Relaxed point defects in BaMg2O3 (Immm)

Each is one defect in a periodic cell, named by the atoms that it adds and removes. Nearby atoms may have rearranged, and its site needn't be the most stable one. Unless it was free, the lattice is the bulk crystal's, which may come from another functional.

One interstitial Mg atom (Ba9Mg19O27, charge +2), loosely relaxed in r2SCAN:
55
Lattice="5.3898 6.262 5.2897 -5.3898 6.262 5.2897 5.3898 -6.262 5.2897" pbc="T T T"
Mg 1.815 -2.096 2.026
Mg -1.726 2.104 2.039
Mg 1.816 2.079 1.997
O 1.815 0.005 2.322
O 0.044 2.068 3.03
Ba 1.82 1.614 5.148
O 3.671 -4.135 5.286
Ba 1.823 -2.093 5.318
Ba 5.433 -2.095 5.334
O 3.677 -0.06 5.288
O -3.577 4.168 5.287
O 0.123 4.167 5.331
O 3.507 4.17 5.329
Mg 1.815 4.141 6.093
Mg 3.66 -0.034 7.33
Mg 7.208 -0.005 7.285
Mg -0.032 8.366 7.325
Mg -0.193 4.174 7.4
Mg 3.818 4.174 7.398
O 7.206 -2.094 7.545
O 0.001 2.108 7.548
O 3.633 2.105 7.541
O 3.638 6.235 7.548
O 3.654 -2.095 7.641
O 7.204 2.066 7.611
O -0.006 6.233 7.556
O 1.815 4.171 8.02
O 1.812 -0.004 8.177
O 1.814 8.34 8.174
O 5.432 0.007 8.314
O -1.851 4.167 8.343
O 5.477 4.167 8.342
O -1.8 8.328 8.318
Mg 1.812 -2.095 8.542
Mg -1.762 2.097 8.528
Mg 1.819 2.051 8.491
Mg 5.391 2.095 8.526
Mg -1.764 6.237 8.532
Mg 5.393 6.238 8.525
Mg 1.818 6.285 8.491
Mg 5.458 -2.093 8.571
Ba 0.035 -0.003 10.541
Ba 3.599 0.001 10.54
Ba 7.204 0.424 10.45
O 1.812 2.069 10.522
O 1.812 6.265 10.522
Ba 0.035 8.338 10.54
Ba 3.593 8.334 10.544
O 5.351 2.134 10.573
Ba 3.579 4.168 10.625
O 5.346 6.199 10.571
Mg 5.359 6.229 12.611
O 5.365 4.167 12.924
O 3.593 6.27 13.606
Mg 3.564 4.168 13.859

One interstitial Mg atom (Ba9Mg19O27), loosely relaxed in r2SCAN:
55
Lattice="5.3898 6.262 5.2897 -5.3898 6.262 5.2897 5.3898 -6.262 5.2897" pbc="T T T"
Mg 1.796 2.074 2.001
Mg -1.716 2.128 2.06
O 1.797 -0.004 2.326
O 0.048 2.062 3.055
Ba 1.797 1.516 5.226
O 3.731 -4.097 5.312
O 3.734 -0.09 5.312
O -0.086 4.167 5.4
O 3.68 4.165 5.399
Mg 1.798 4.17 5.834
Mg 3.672 -0.056 7.349
Mg 7.187 -0.005 7.291
Mg 7.186 4.166 7.31
O 7.187 -2.096 7.406
Mg -0.181 4.167 7.391
Mg 3.774 4.167 7.391
Mg -0.078 8.39 7.351
O -0.032 2.072 7.588
O 3.627 2.071 7.588
O 7.187 2.073 7.616
O -0.032 6.263 7.588
O 3.626 6.263 7.588
O 3.672 -2.095 7.695
O 1.796 4.167 7.891
O 1.798 -0.023 8.164
O 1.797 8.358 8.161
O 5.438 0.011 8.343
O -1.862 4.167 8.348
O 5.455 4.167 8.347
O -1.844 8.323 8.344
Mg 1.798 2.04 8.486
Mg 1.798 6.296 8.486
Mg 5.517 -2.095 8.63
Mg -1.78 2.105 8.558
Mg 5.374 2.105 8.557
Mg -1.781 6.228 8.557
Mg 5.373 6.229 8.558
Ba 7.191 0.543 10.514
O 1.798 2.052 10.511
O 1.796 6.282 10.511
Ba 3.596 0 10.558
O 5.255 2.159 10.602
Ba 0.042 4.167 10.602
Ba 3.555 4.167 10.608
Ba 7.186 4.173 10.634
O 5.25 6.172 10.602
Ba -0.004 8.33 10.555
Ba 3.597 8.33 10.555
O 1.795 10.427 10.579
Mg 5.314 6.207 12.64
O 5.311 4.168 12.984
O 3.548 6.273 13.632
Mg 3.467 4.168 13.921
Mg 7.187 4.167 13.852
Ba 5.382 6.266 15.848

One interstitial Mg atom (Ba9Mg19O27, charge +1, atomic moments summing to 0.5 μB), loosely relaxed in r2SCAN:
55
Lattice="5.3898 6.262 5.2897 -5.3898 6.262 5.2897 5.3898 -6.262 5.2897" pbc="T T T"
Mg -1.732 2.113 2.049
Mg 1.794 2.075 2.012
O 1.799 0 2.323
O 0.034 2.066 3.05
Ba 1.799 1.577 5.208
O 3.681 -4.111 5.3
Ba 5.42 -2.101 5.328
O 3.687 -0.083 5.306
O 0.032 4.168 5.356
O 3.564 4.17 5.355
Mg 1.798 4.167 5.999
Mg 3.659 -0.043 7.346
Mg 7.189 -0.006 7.293
Mg 7.186 4.166 7.31
Mg -0.062 8.376 7.341
Mg -0.197 4.167 7.396
Mg 3.79 4.166 7.397
O 7.187 -2.095 7.527
O -0.024 2.088 7.571
O 3.619 2.088 7.573
O 7.187 2.068 7.613
O -0.031 6.246 7.572
O 3.622 6.245 7.571
O 3.647 -2.097 7.659
O 1.797 4.166 7.965
O 1.796 -0.009 8.169
O 1.798 8.345 8.177
O 5.43 0.006 8.338
O -1.867 4.168 8.344
O 5.46 4.167 8.344
O -1.831 8.327 8.335
Mg 1.797 2.047 8.504
Mg -1.779 2.1 8.544
Mg 5.373 2.1 8.545
Mg 5.376 6.234 8.546
Mg 1.797 6.286 8.494
Mg 5.451 -2.095 8.597
Mg -1.783 6.234 8.552
Ba 3.587 0.004 10.547
Ba 7.188 0.488 10.507
O 1.802 2.072 10.532
O 1.795 6.272 10.523
Ba 0.006 0.015 10.554
O 5.299 2.148 10.591
Ba 3.568 4.172 10.62
Ba 7.184 4.172 10.623
O 5.299 6.182 10.591
Ba -0.017 8.325 10.558
Ba 3.608 8.325 10.559
O 1.794 10.419 10.578
Mg 5.324 6.22 12.631
O 5.337 4.167 12.952
O 3.557 6.268 13.629
Mg 7.188 4.17 13.844
Mg 3.532 4.167 13.887
